Relaxed crystal structures

BePH (P4/nmm), relaxed in r2SCAN:
{"group": "P4/nmm", "origin": 2, "cell": {"a": 3.743, "c": 5.752}, "sites": [["H", "2c", 0.25, 0.25, 0.5601], ["Be", "2a", 0.75, 0.25, 0], ["P", "2c", 0.25, 0.25, 0.8044]]}
